Relaxed structures from a DFT study of these cases:
- NH3 adsorbed on a full inhibitor layer of aniline (bound by aniline → C6H6N* + ½ H2; 5.4 per nm²) on bare Cu(111)
- the reaction C6H6N* + NH3 → aniline + NH2* at a full inhibitor layer of aniline (bound by aniline → C6H6N* + ½ H2; 5.4 per nm²) on bare Cu(111)

They can include metastable forms and reference structures, such as a clean host or a free molecule. Learned potentials proposed many of the starting structures, and made any amorphous part.

A slab (C48Cu108H51N9), relaxed in r2SCAN+rVV10 with the first 54 atoms held:
216
Lattice="13.0813 0 0 -6.5407 11.3288 0 0 0 27.5" pbc="T T F"
Cu 2.907 0 6
Cu 7.267 0 6
Cu 11.628 0 6
Cu 0.727 1.259 6
Cu 5.087 1.259 6
Cu 9.448 1.259 6
Cu -1.454 2.518 6
Cu 2.907 2.518 6
Cu 7.267 2.518 6
Cu 0.727 3.776 6
Cu 5.087 3.776 6
Cu 9.448 3.776 6
Cu -1.454 5.035 6
Cu 2.907 5.035 6
Cu 7.267 5.035 6
Cu -3.634 6.294 6
Cu 0.727 6.294 6
Cu 5.087 6.294 6
Cu -1.454 7.553 6
Cu 2.907 7.553 6
Cu 7.267 7.553 6
Cu -3.634 8.811 6
Cu 0.727 8.811 6
Cu 5.087 8.811 6
Cu -5.814 10.07 6
Cu -1.453 10.07 6
Cu 2.907 10.07 6
Cu 1.454 0 8.055
Cu 5.814 0 8.055
Cu 10.174 0 8.055
Cu -0.727 1.259 8.055
Cu 3.634 1.259 8.055
Cu 7.994 1.259 8.055
Cu 1.454 2.518 8.055
Cu 5.814 2.518 8.055
Cu 10.174 2.518 8.055
Cu -0.727 3.776 8.055
Cu 3.634 3.776 8.055
Cu 7.994 3.776 8.055
Cu -2.907 5.035 8.055
Cu 1.454 5.035 8.055
Cu 5.814 5.035 8.055
Cu -0.727 6.294 8.055
Cu 3.634 6.294 8.055
Cu 7.994 6.294 8.055
Cu -2.907 7.553 8.055
Cu 1.454 7.553 8.055
Cu 5.814 7.553 8.055
Cu -5.087 8.811 8.055
Cu -0.727 8.811 8.055
Cu 3.634 8.811 8.055
Cu -2.907 10.07 8.055
Cu 1.454 10.07 8.055
Cu 5.814 10.07 8.055
Cu 8.694 0.023 10.117
Cu 6.53 1.205 10.09
Cu 10.877 1.239 10.106
Cu 2.172 1.282 10.148
Cu 4.346 2.501 10.086
Cu 8.721 2.488 10.056
Cu 6.493 3.747 10.085
Cu -2.15 3.75 10.074
Cu 2.183 3.778 10.105
Cu 0 5.047 10.107
Cu 4.328 5.002 10.133
Cu 8.718 5.047 10.052
Cu -2.213 6.263 10.117
Cu 2.192 6.311 10.122
Cu 6.547 6.291 10.084
Cu 0.03 7.542 10.135
Cu 4.36 7.541 10.08
Cu -2.19 8.792 10.072
Cu 2.171 8.799 10.083
Cu -0.031 10.046 10.137
Cu 4.378 10.037 10.066
Cu -4.349 10.06 10.119
Cu -6.519 11.316 10.099
Cu -2.227 11.304 10.128
Cu -0.03 2.455 10.161
Cu -4.356 7.565 10.159
Cu 6.534 8.75 10.169
Cu 9.407 3.79 11.948
Cu 7.271 2.455 12.041
Cu 0.714 3.711 12.049
Cu 7.246 4.952 12.024
Cu -1.427 7.517 12.034
Cu 2.928 10.141 11.991
Cu 5.1 1.215 12.061
Cu -1.46 5 12.126
Cu 5.119 6.244 12.053
Cu 3.024 7.642 12.14
Cu 7.273 9.996 12.081
Cu 5.115 11.275 12.061
Cu 2.823 0.077 12.206
Cu 11.593 2.457 12.214
Cu 2.971 2.594 12.178
Cu 5.126 3.733 12.241
Cu 2.847 5.134 12.179
Cu 0.736 6.3 12.227
Cu 9.421 6.258 12.213
Cu -3.595 8.806 12.204
Cu 0.795 8.799 12.193
Cu 5.151 8.793 12.248
Cu -1.538 10.04 12.152
Cu 0.684 1.214 12.311
Cu 9.45 1.229 12.266
Cu 7.28 7.444 12.316
Cu 0.704 11.321 12.257
N 10.242 2.26 13.806
N 3.985 3.289 13.837
N 3.904 8.532 13.805
N 0.599 10.063 13.775
N 1.816 0.727 13.921
H 9.614 3.061 13.931
H 7.24 4.264 13.919
N 1.915 5.933 13.857
N 8.419 6.744 13.917
N -2.575 9.462 13.871
H 3.4 9.395 14.018
H -0.346 9.718 13.953
H 3.545 4.17 14.098
N -1.524 4.871 14.097
H 2.347 6.826 14.09
H -1.3 7.138 14.128
H 7.198 9.607 14.128
H 5.181 0.861 14.213
H 2.268 1.591 14.214
H 0.883 3.479 14.224
H -3.025 10.33 14.155
H 5.176 6.186 14.33
H -4.261 7.6 14.293
H -1.491 3.913 14.427
H -2.346 5.308 14.509
H -0.712 5.319 14.506
H 11.516 0.03 14.629
H 8.261 0.955 14.775
C 7.623 4.612 14.885
C 4.353 2.68 15.046
C 8.215 5.879 15
C 1.536 0.009 15.092
C 4.954 1.42 15.124
C 10.702 1.967 15.1
C 1.06 4.039 15.148
C 1.614 5.322 15.078
C -1.599 7.56 15.088
C 4.329 8.043 15.05
C -2.227 8.804 15.063
C -5.571 10.058 15.076
C 1.125 10.252 15.079
C 4.956 6.804 15.205
C 11.349 0.771 15.411
C 8.171 0.151 15.498
H 0.615 8.273 15.695
H 6.971 2.815 15.844
H 9.988 3.823 15.935
C 7.436 3.783 15.983
C 0.974 9.235 16.025
C 10.496 2.892 16.142
H 3.623 9.776 16.099
H 3.636 4.328 16.221
H 6.91 8.336 16.181
C 4.089 8.806 16.202
C 7.336 9.328 16.24
C 1.876 0.542 16.348
C 4.099 3.353 16.252
H -0.841 5.941 16.302
C 1.876 5.982 16.293
C 8.614 6.267 16.293
C -1.315 6.913 16.287
H 2.347 6.955 16.278
C -2.516 9.389 16.302
H -2.99 10.354 16.318
C 5.29 0.872 16.354
H 2.339 1.518 16.398
H 0.242 2.499 16.371
C 0.702 3.476 16.36
H -4.019 7.242 16.432
H -0.785 11.229 16.393
C 5.293 6.342 16.468
H 5.766 5.379 16.567
C 11.716 0.499 16.717
C 8.435 0.372 16.843
H 5.633 10.879 16.939
H 8.78 1.346 17.156
C 7.824 4.195 17.253
C 10.887 2.62 17.442
C 8.416 5.445 17.393
C 1.234 9.459 17.366
C 5.038 1.551 17.54
C 4.438 2.803 17.476
C 1.552 5.397 17.508
C -1.604 7.514 17.503
C 4.424 8.337 17.461
C -2.201 8.767 17.497
C -5.399 9.869 17.476
C -4.876 11.156 17.518
C 0.944 4.148 17.554
C 5.023 7.093 17.607
C 11.493 1.409 17.744
C 1.686 10.705 17.787
H 7.665 3.547 18.107
H 1.087 8.652 18.075
H 10.7 3.361 18.211
H 4.215 8.96 18.324
H 4.231 3.367 18.379
H 8.733 5.798 18.369
H 1.777 5.935 18.423
H -1.366 7.005 18.43
H -2.441 9.272 18.426
H 7.535 9.291 18.381
H 1.945 0.28 18.464
H 5.313 1.105 18.488
H 0.671 3.692 18.498
H 5.294 6.712 18.584
H 11.796 1.17 18.757
H 1.882 10.899 18.835

A slab (C48Cu108H51N9), relaxed in r2SCAN+rVV10 with the first 54 atoms held:
216
Lattice="13.0813 0 0 -6.5407 11.3288 0 0 0 27.5" pbc="T T F"
Cu 2.907 0 6
Cu 7.267 0 6
Cu 11.628 0 6
Cu 0.727 1.259 6
Cu 5.087 1.259 6
Cu 9.448 1.259 6
Cu -1.454 2.518 6
Cu 2.907 2.518 6
Cu 7.267 2.518 6
Cu 0.727 3.776 6
Cu 5.087 3.776 6
Cu 9.448 3.776 6
Cu -1.454 5.035 6
Cu 2.907 5.035 6
Cu 7.267 5.035 6
Cu -3.634 6.294 6
Cu 0.727 6.294 6
Cu 5.087 6.294 6
Cu -1.454 7.553 6
Cu 2.907 7.553 6
Cu 7.267 7.553 6
Cu -3.634 8.811 6
Cu 0.727 8.811 6
Cu 5.087 8.811 6
Cu -5.814 10.07 6
Cu -1.453 10.07 6
Cu 2.907 10.07 6
Cu 1.454 0 8.055
Cu 5.814 0 8.055
Cu 10.174 0 8.055
Cu -0.727 1.259 8.055
Cu 3.634 1.259 8.055
Cu 7.994 1.259 8.055
Cu 1.454 2.518 8.055
Cu 5.814 2.518 8.055
Cu 10.174 2.518 8.055
Cu -0.727 3.776 8.055
Cu 3.634 3.776 8.055
Cu 7.994 3.776 8.055
Cu -2.907 5.035 8.055
Cu 1.454 5.035 8.055
Cu 5.814 5.035 8.055
Cu -0.727 6.294 8.055
Cu 3.634 6.294 8.055
Cu 7.994 6.294 8.055
Cu -2.907 7.553 8.055
Cu 1.454 7.553 8.055
Cu 5.814 7.553 8.055
Cu -5.087 8.811 8.055
Cu -0.727 8.811 8.055
Cu 3.634 8.811 8.055
Cu -2.907 10.07 8.055
Cu 1.454 10.07 8.055
Cu 5.814 10.07 8.055
Cu 8.682 0.004 10.063
Cu 6.528 1.212 10.089
Cu 2.172 1.283 10.142
Cu 10.898 1.257 10.099
Cu 4.347 2.503 10.087
Cu 8.715 2.522 10.084
Cu 10.894 3.747 10.09
Cu 2.183 3.78 10.111
Cu 6.489 3.75 10.095
Cu 0.016 5.045 10.078
Cu 4.326 5.007 10.135
Cu 8.743 4.996 10.13
Cu -2.226 6.277 10.095
Cu 2.192 6.319 10.123
Cu 6.561 6.274 10.089
Cu 0.024 7.546 10.132
Cu 4.369 7.541 10.079
Cu -2.193 8.791 10.07
Cu 2.171 8.8 10.079
Cu -0.04 10.044 10.13
Cu 4.387 10.04 10.064
Cu -4.352 10.055 10.114
Cu -6.518 11.32 10.097
Cu -2.229 11.306 10.126
Cu -0.023 2.475 10.16
Cu 8.72 7.543 10.154
Cu 6.54 8.746 10.167
Cu -1.431 5.037 12.023
Cu -1.442 7.499 12.041
Cu 2.919 10.16 11.976
Cu 11.632 0.009 12.062
Cu 5.084 1.217 12.064
Cu 9.416 1.225 12.082
Cu 7.254 2.447 12.064
Cu 0.716 3.761 12.072
Cu 7.255 4.926 12.057
Cu 5.123 6.251 12.055
Cu 3.026 7.665 12.13
Cu 7.262 10.014 12.075
Cu 2.825 0.077 12.201
Cu -1.453 2.535 12.24
Cu 2.96 2.611 12.174
Cu 5.115 3.742 12.247
Cu 9.429 3.662 12.234
Cu 2.848 5.165 12.184
Cu 9.437 6.208 12.241
Cu 0.704 6.302 12.24
Cu -3.618 8.785 12.171
Cu 0.789 8.801 12.179
Cu 5.154 8.82 12.231
Cu -1.556 10.03 12.151
Cu 0.676 11.309 12.228
Cu 0.691 1.241 12.282
Cu 7.278 7.433 12.297
N 3.959 3.322 13.831
N 1.889 5.994 13.824
N 3.89 8.61 13.769
N -2.628 9.362 13.836
N 0.545 10.063 13.758
N 1.823 0.75 13.882
N 10.754 3.317 13.855
N 8.383 6.735 13.893
H 7.334 4.206 13.961
H -2.345 4.321 14.048
H -1.536 6.857 14.001
H 3.406 9.488 13.97
H -0.365 9.644 13.96
H 3.502 4.195 14.094
H 2.328 6.884 14.053
H 7.137 9.658 14.094
H 5.179 0.906 14.213
H 2.281 1.61 14.179
H 0.721 3.585 14.244
H -4.296 7.601 14.245
H -3.063 10.222 14.164
H 5.108 6.25 14.328
H 11.593 0.794 14.354
H 8.341 0.979 14.536
C 7.617 4.629 14.931
C 4.327 2.716 15.043
C 8.15 5.921 15.013
C -1.693 7.368 14.958
C 4.286 8.126 15.025
C -2.259 8.648 14.99
C -5.632 10.113 15.041
C 1.082 10.342 15.033
C 1.518 0.043 15.054
C 4.94 1.462 15.124
C 10.892 2.692 15.104
C 0.966 4.149 15.149
C 1.552 5.413 15.052
C 11.368 1.383 15.244
C 4.888 6.878 15.196
C 8.214 0.242 15.328
H 7.011 2.847 15.941
H 0.428 8.47 15.85
H 3.601 9.888 16.043
C 7.422 3.842 16.055
H -0.901 5.716 16.059
C -1.336 6.704 16.121
C 0.874 9.429 16.075
C 4.052 3.386 16.246
H 3.571 4.353 16.211
H 10.247 4.431 16.186
C 1.834 6.101 16.244
H 2.288 7.082 16.196
H 6.767 8.431 16.157
C 4.042 8.907 16.164
C 7.224 9.408 16.211
C 1.865 0.576 16.306
C 10.631 3.422 16.275
C 8.467 6.391 16.298
C -2.469 9.221 16.253
H -2.926 10.199 16.313
C 5.264 0.911 16.356
H 2.346 1.544 16.352
H 0.238 2.614 16.432
C 0.685 3.595 16.386
H -4.197 7.383 16.407
H -0.803 11.271 16.397
C 11.615 0.85 16.499
C 5.198 6.42 16.467
C 8.521 0.571 16.64
H 5.657 5.451 16.577
H 5.468 11.176 16.577
H 8.924 1.55 16.852
C 7.727 4.333 17.321
C 8.243 5.618 17.427
C -1.521 7.303 17.363
C 4.348 8.441 17.431
C -2.099 8.565 17.416
C 1.194 9.76 17.381
C -5.512 9.951 17.445
C 4.993 1.588 17.539
C 4.384 2.835 17.472
C 10.885 2.887 17.528
C 1.546 5.542 17.479
C -4.93 11.212 17.48
C 0.967 4.282 17.562
C 4.923 7.186 17.594
C 11.389 1.597 17.651
C 1.739 11.006 17.675
H 7.557 3.717 18.196
H 1.01 9.036 18.168
H -1.198 6.789 18.261
H 4.139 9.073 18.287
H 1.89 0.338 18.425
H 4.157 3.393 18.375
H 10.708 3.489 18.412
H 8.473 6.041 18.399
H 1.78 6.104 18.377
H -2.266 9.058 18.369
H 7.38 9.393 18.354
H 5.26 1.143 18.49
H 0.727 3.837 18.52
H 11.611 1.178 18.625
H 5.171 6.809 18.579
H 1.976 11.282 18.696
H -2.67 5.644 19.453
H 9.525 4.708 20.436
N -2.659 5.173 20.35
H -2.644 5.898 21.058

A slab (C42Cu108H44N8), relaxed in r2SCAN+rVV10 with the first 54 atoms held:
202
Lattice="13.0813 0 0 -6.5407 11.3288 0 0 0 27.5" pbc="T T F"
Cu 2.907 0 6
Cu 7.267 0 6
Cu 11.628 0 6
Cu 0.727 1.259 6
Cu 5.087 1.259 6
Cu 9.448 1.259 6
Cu -1.454 2.518 6
Cu 2.907 2.518 6
Cu 7.267 2.518 6
Cu 0.727 3.776 6
Cu 5.087 3.776 6
Cu 9.448 3.776 6
Cu -1.454 5.035 6
Cu 2.907 5.035 6
Cu 7.267 5.035 6
Cu -3.634 6.294 6
Cu 0.727 6.294 6
Cu 5.087 6.294 6
Cu -1.454 7.552 6
Cu 2.907 7.552 6
Cu 7.267 7.552 6
Cu -3.634 8.811 6
Cu 0.727 8.811 6
Cu 5.087 8.811 6
Cu -5.814 10.07 6
Cu -1.454 10.07 6
Cu 2.907 10.07 6
Cu 1.454 0 8.056
Cu 5.814 0 8.056
Cu 10.174 0 8.056
Cu -0.727 1.259 8.056
Cu 3.634 1.259 8.056
Cu 7.994 1.259 8.056
Cu 1.454 2.518 8.056
Cu 5.814 2.518 8.056
Cu 10.174 2.518 8.056
Cu -0.727 3.776 8.056
Cu 3.634 3.776 8.056
Cu 7.994 3.776 8.056
Cu -2.907 5.035 8.056
Cu 1.454 5.035 8.056
Cu 5.814 5.035 8.056
Cu -0.727 6.294 8.056
Cu 3.634 6.294 8.056
Cu 7.994 6.294 8.056
Cu -2.907 7.552 8.056
Cu 1.454 7.552 8.056
Cu 5.814 7.552 8.056
Cu -5.087 8.811 8.056
Cu -0.727 8.811 8.056
Cu 3.634 8.811 8.056
Cu -2.907 10.07 8.056
Cu 1.454 10.07 8.056
Cu 5.814 10.07 8.056
Cu 8.7 0.025 10.13
Cu 6.535 1.205 10.092
Cu 2.174 1.267 10.144
Cu 10.891 1.25 10.1
Cu 4.348 2.502 10.084
Cu 8.73 2.501 10.066
Cu 2.151 3.749 10.101
Cu 6.503 3.743 10.091
Cu -2.141 3.766 10.073
Cu 0.003 5.024 10.086
Cu 4.369 5 10.073
Cu 8.718 5.045 10.063
Cu 2.199 6.319 10.072
Cu 6.544 6.293 10.088
Cu 4.344 7.548 10.116
Cu 0.005 7.575 10.089
Cu -2.198 8.792 10.073
Cu 2.172 8.799 10.11
Cu 4.373 10.039 10.071
Cu -4.359 10.054 10.122
Cu -0.028 10.051 10.149
Cu -6.524 11.321 10.098
Cu -2.226 11.303 10.129
Cu -0.002 2.478 10.191
Cu -2.205 6.252 10.156
Cu -4.363 7.556 10.156
Cu 6.519 8.749 10.177
Cu 7.27 2.461 12.041
Cu 9.461 3.83 11.972
Cu 7.255 4.947 12.031
Cu 2.894 5.107 11.998
Cu 0.793 6.362 12.039
Cu -1.4 7.537 12.045
Cu 2.932 10.126 12.009
Cu 5.1 1.216 12.063
Cu 5.109 6.233 12.057
Cu 7.248 9.987 12.083
Cu 5.104 11.279 12.064
Cu 2.826 0.068 12.21
Cu 9.444 1.236 12.25
Cu 11.591 2.481 12.165
Cu 2.963 2.578 12.153
Cu 5.112 3.737 12.24
Cu 0.774 3.775 12.2
Cu -1.41 5.051 12.212
Cu -3.602 8.801 12.181
Cu 0.799 8.81 12.239
Cu -1.535 10.045 12.158
Cu 0.675 1.211 12.292
Cu 9.446 6.268 12.253
Cu 7.262 7.437 12.302
Cu 2.954 7.527 12.301
Cu 5.095 8.78 12.27
Cu 0.701 11.318 12.272
N 10.196 2.422 13.69
N -0.221 4.507 13.701
N 3.865 3.39 13.806
N 3.843 8.482 13.833
N -2.574 9.361 13.843
N 0.584 10.106 13.829
N 1.812 0.732 13.887
H 9.558 3.209 13.871
H 7.15 4.334 13.922
N 8.36 6.794 13.902
H 3.377 4.26 14.023
H -1.544 6.832 13.998
H 3.307 9.326 14.042
H -0.339 9.715 14.019
H 7.199 9.608 14.097
H 2.236 1.609 14.18
H 0.254 5.232 14.231
H -3.005 10.22 14.18
H 5.205 1.071 14.272
H -4.323 7.653 14.275
H -0.588 3.844 14.381
H 5.046 6.115 14.394
H 11.368 0.165 14.557
H 8.37 0.991 14.662
C 10.819 2.213 14.931
C 7.608 4.651 14.868
C -1.63 7.363 14.95
C 4.205 2.829 15.045
C 8.197 5.917 14.983
C -2.175 8.651 14.99
C -5.55 10.053 15.042
C 1.555 0.004 15.057
C 4.278 8.012 15.084
C 1.129 10.349 15.113
C 4.895 1.616 15.168
C 11.39 0.987 15.273
C 4.879 6.763 15.257
C 8.259 0.242 15.438
H 10.372 4.203 15.621
H 7.038 2.82 15.809
C 10.82 3.249 15.88
C 7.503 3.786 15.948
H 0.537 8.435 15.879
H -0.85 5.696 16.042
C -1.249 6.701 16.109
H 6.92 8.335 16.148
C 0.957 9.4 16.129
H 3.672 9.81 16.092
C 3.832 3.493 16.225
H 3.289 4.43 16.153
C 4.104 8.825 16.214
C 7.361 9.321 16.204
C 1.892 0.541 16.31
C 8.642 6.287 16.265
C -2.337 9.236 16.255
H -2.773 10.223 16.321
C 5.221 1.108 16.418
H 2.29 1.547 16.363
H -3.994 7.262 16.405
H 5.766 0.177 16.488
C 11.895 0.789 16.545
C 5.264 6.339 16.521
H 5.73 5.372 16.634
C 8.617 0.527 16.751
H 5.737 11.144 16.811
H 9.056 1.49 16.982
C -1.726 3.049 17.143
C 7.954 4.17 17.205
C 8.514 5.435 17.351
C -1.405 7.301 17.353
C -1.962 8.573 17.412
C 1.295 9.696 17.438
C -5.342 9.851 17.436
C 11.888 1.813 17.487
C 4.175 2.99 17.471
C 4.474 8.389 17.474
C -4.818 11.138 17.476
C 4.874 1.793 17.578
C 5.054 7.137 17.64
C 1.851 10.931 17.762
H -1.75 3.862 17.861
H 7.86 3.496 18.047
H 1.138 8.947 18.206
H 8.869 5.769 18.32
H -1.11 6.779 18.256
H 4.317 9.045 18.323
H 7.609 9.268 18.34
H 2.007 0.258 18.422
H 3.893 3.544 18.359
H -2.106 9.067 18.367
H 5.148 1.393 18.546
H -0.787 1.64 18.477
H 5.358 6.788 18.62
H 2.119 11.166 18.785
